Relaxed crystal structures

Pd4AsS7 (P1), relaxed in r2SCAN:
{"group": "P1", "cell": {"a": 5.604, "b": 5.673, "c": 7.076, "alpha": 91.44, "beta": 90.71, "gamma": 90.31}, "sites": [["Pd", "1a", 0, 0, 0], ["Pd", "1a", 0.4962, 0.4996, -0.0147], ["Pd", "1a", 0.5, -0.0065, 0.483], ["Pd", "1a", -0.0044, 0.4985, 0.4869], ["As", "1a", 0.1026, 0.1048, 0.3834], ["S", "1a", 0.3893, 0.8874, 0.9055], ["S", "1a", 0.8908, 0.6075, 0.0699], ["S", "1a", 0.604, 0.3829, 0.5636], ["S", "1a", 0.8943, 0.8906, 0.5813], ["S", "1a", 0.6025, 0.1122, 0.0702], ["S", "1a", 0.1, 0.3874, 0.9032], ["S", "1a", 0.3866, 0.6044, 0.4068]]}

Pd4AsSe7 (P21), relaxed in r2SCAN:
{"group": "P2_1", "cell": {"a": 8.4, "b": 7.101, "c": 8.421, "beta": 89.27}, "sites": [["Pd", "2a", 0.8708, 0.5, 0.1228], ["Pd", "2a", 0.3712, 0.4804, 0.6217], ["Pd", "2a", 0.37, 0.4834, 0.1272], ["Pd", "2a", 0.8688, 0.5177, 0.6251], ["As", "2a", 0.2375, 0.3798, 0.3763], ["Se", "2a", 0.7389, 0.4027, 0.8745], ["Se", "2a", 0.1221, 0.3966, 0.99], ["Se", "2a", 0.6268, 0.3938, 0.4892], ["Se", "2a", 0.0126, 0.5904, 0.3702], ["Se", "2a", 0.5066, 0.5893, 0.873], ["Se", "2a", 0.1248, 0.5913, 0.7572], ["Se", "2a", 0.6159, 0.587, 0.2599]]}

CsPd3S4 (P6/mmm), relaxed in r2SCAN:
{"group": "P6/mmm", "cell": {"a": 6.02, "c": 6.852}, "sites": [["Cs", "1b", 0, 0, 0.5], ["Pd", "3f", 0.5, 0, 0], ["S", "4h", "1/3", "2/3", 0.2289]]}

Pd4AsS7 (P21), relaxed in r2SCAN:
{"group": "P2_1", "cell": {"a": 7.947, "b": 7.133, "c": 7.985, "beta": 89.33}, "sites": [["Pd", "2a", 0.8712, 0.5, 0.1224], ["Pd", "2a", 0.3768, 0.4763, 0.6273], ["Pd", "2a", 0.3749, 0.4765, 0.1206], ["Pd", "2a", 0.8714, 0.5116, 0.6258], ["As", "2a", 0.2319, 0.377, 0.3763], ["S", "2a", 0.7349, 0.4178, 0.8754], ["S", "2a", 0.1224, 0.4114, 0.9825], ["S", "2a", 0.6281, 0.4059, 0.4826], ["S", "2a", 0.014, 0.5765, 0.3699], ["S", "2a", 0.5186, 0.5762, 0.8732], ["S", "2a", 0.1282, 0.5723, 0.7641], ["S", "2a", 0.6156, 0.5659, 0.2658]]}

Pd7IrS8 (P-4), relaxed in r2SCAN:
{"group": "P-4", "cell": {"a": 6.496, "c": 6.562}, "sites": [["Ir", "1a", 0, 0, 0], ["Pd", "1b", 0, 0, 0.5], ["Pd", "2g", 0, 0.5, 0.7499], ["Pd", "4h", 0.4685, 0.2556, 0.7513], ["S", "4h", 0.1907, 0.3041, 0.9794], ["S", "4h", 0.1937, 0.3076, 0.5206]]}

CuPd7S8 (P-4), relaxed in r2SCAN:
{"group": "P-4", "cell": {"a": 6.454, "c": 6.643}, "sites": [["Cu", "1a", 0, 0, 0], ["Pd", "1b", 0, 0, 0.5], ["Pd", "2g", 0, 0.5, 0.751], ["Pd", "4h", 0.4674, 0.2582, 0.7508], ["S", "4h", 0.1921, 0.3051, 0.9799], ["S", "4h", 0.1931, 0.3082, 0.5211]]}

AgPd7S8 (P2/m), relaxed in r2SCAN:
{"group": "P2/m", "cell": {"a": 6.543, "b": 6.656, "c": 6.482, "beta": 91.55}, "sites": [["Ag", "1d", 0.5, 0, 0], ["Pd", "1f", 0, 0.5, 0.5], ["Pd", "2i", 0, 0.2562, 0], ["Pd", "2m", 0.2543, 0, 0.4749], ["Pd", "2n", 0.4674, 0.5, 0.7393], ["S", "4o", 0.3021, 0.2338, 0.2047], ["S", "4o", 0.1933, 0.7286, 0.6968]]}

Pd7RhS8 (P-4), relaxed in r2SCAN:
{"group": "P-4", "cell": {"a": 6.491, "c": 6.586}, "sites": [["Rh", "1a", 0, 0, 0], ["Pd", "1b", 0, 0, 0.5], ["Pd", "2g", 0, 0.5, 0.7502], ["Pd", "4h", 0.4676, 0.2567, 0.7511], ["S", "4h", 0.1919, 0.3064, 0.9794], ["S", "4h", 0.1932, 0.3078, 0.5207]]}

CuPd6PtS8 (P-4), relaxed in r2SCAN:
{"group": "P-4", "cell": {"a": 6.446, "c": 6.644}, "sites": [["Cu", "1a", 0, 0, 0], ["Pt", "1b", 0, 0, 0.5], ["Pd", "2g", 0, 0.5, 0.7507], ["Pd", "4h", 0.4679, 0.2571, 0.7513], ["S", "4h", 0.1923, 0.3052, 0.9797], ["S", "4h", 0.1922, 0.3061, 0.5206]]}

Pd8AsS7 (P1), relaxed in r2SCAN:
{"group": "P1", "cell": {"a": 6.488, "b": 6.494, "c": 6.702, "alpha": 87.72, "beta": 92.06, "gamma": 88.73}, "sites": [["Pd", "1a", 0.997, 0.995, 0.25], ["Pd", "1a", -0.0128, 0.0087, 0.7464], ["Pd", "1a", 1.0008, 0.4968, 0.9962], ["Pd", "1a", 0.4923, 0.008, 0.4918], ["Pd", "1a", 0.4644, 0.2686, 0.9997], ["Pd", "1a", 0.5291, 0.7472, -0.0069], ["Pd", "1a", 0.736, 0.4725, 0.4938], ["Pd", "1a", 0.258, 0.5375, 0.5095], ["As", "1a", 0.2093, 0.2933, 0.257], ["S", "1a", 0.1808, 0.3111, 0.7742], ["S", "1a", 0.8095, 0.6864, 0.2187], ["S", "1a", 0.7923, 0.7024, 0.7581], ["S", "1a", 0.677, 0.2017, 0.724], ["S", "1a", 0.696, 0.1995, 0.2718], ["S", "1a", 0.2965, 0.8217, 0.7242], ["S", "1a", 0.3122, 0.8028, 0.2639]]}

AgPd6PtS8 (P-4), relaxed in OFR2:
{"group": "P-4", "cell": {"a": 6.515, "c": 6.596}, "sites": [["Ag", "1a", 0, 0, 0], ["Pt", "1b", 0, 0, 0.5], ["Pd", "2g", 0, 0.5, 0.7483], ["Pd", "4h", 0.4647, 0.2636, 0.7497], ["S", "4h", 0.1985, 0.3198, 0.9782], ["S", "4h", 0.1903, 0.306, 0.5177]]}

AgPd3S4 (P2/m), relaxed in r2SCAN:
{"group": "P2/m", "cell": {"a": 6.446, "b": 6.785, "c": 6.683, "beta": 91.24}, "sites": [["Pd", "1d", 0.5, 0, 0], ["Pd", "1f", 0, 0.5, 0.5], ["Pd", "2i", 0, 0.2612, 0], ["Ag", "2m", 0.2554, 0, 0.4684], ["Pd", "2n", 0.4588, 0.5, 0.7595], ["S", "4o", 0.3155, 0.2345, 0.182], ["S", "4o", 0.1833, 0.7219, 0.7011]]}

CuPd7S8 (Pm), relaxed in r2SCAN:
{"group": "Pm", "cell": {"a": 6.481, "b": 6.604, "c": 6.461, "beta": 90.19}, "sites": [["Cu", "1a", 0.275, 0, 0.472], ["Pd", "1a", 0.7611, 0, 0.5381], ["Pd", "1a", 0.5165, 0, 0.0062], ["Pd", "1b", 0.0181, 0.5, 0.5025], ["Pd", "2c", 0.0186, 0.2524, 0.004], ["Pd", "1b", 0.4833, 0.5, 0.7467], ["Pd", "1b", 0.5499, 0.5, 0.262], ["S", "2c", 0.3251, 0.2282, 0.2005], ["S", "2c", 0.7084, 0.2301, 0.8124], ["S", "2c", 0.2105, 0.2674, 0.6948], ["S", "2c", 0.8252, 0.2699, 0.3121]]}

CuPd7S8 (P2/m), relaxed in r2SCAN:
{"group": "P2/m", "cell": {"a": 6.434, "b": 6.622, "c": 6.482, "beta": 89.4}, "sites": [["Cu", "1d", 0.5, 0, 0], ["Pd", "1f", 0, 0.5, 0.5], ["Pd", "2i", 0, 0.248, 0], ["Pd", "2m", 0.2599, 0, 0.4642], ["Pd", "2n", 0.4672, 0.5, 0.7427], ["S", "4o", 0.3116, 0.2261, 0.188], ["S", "4o", 0.1938, 0.7303, 0.69]]}
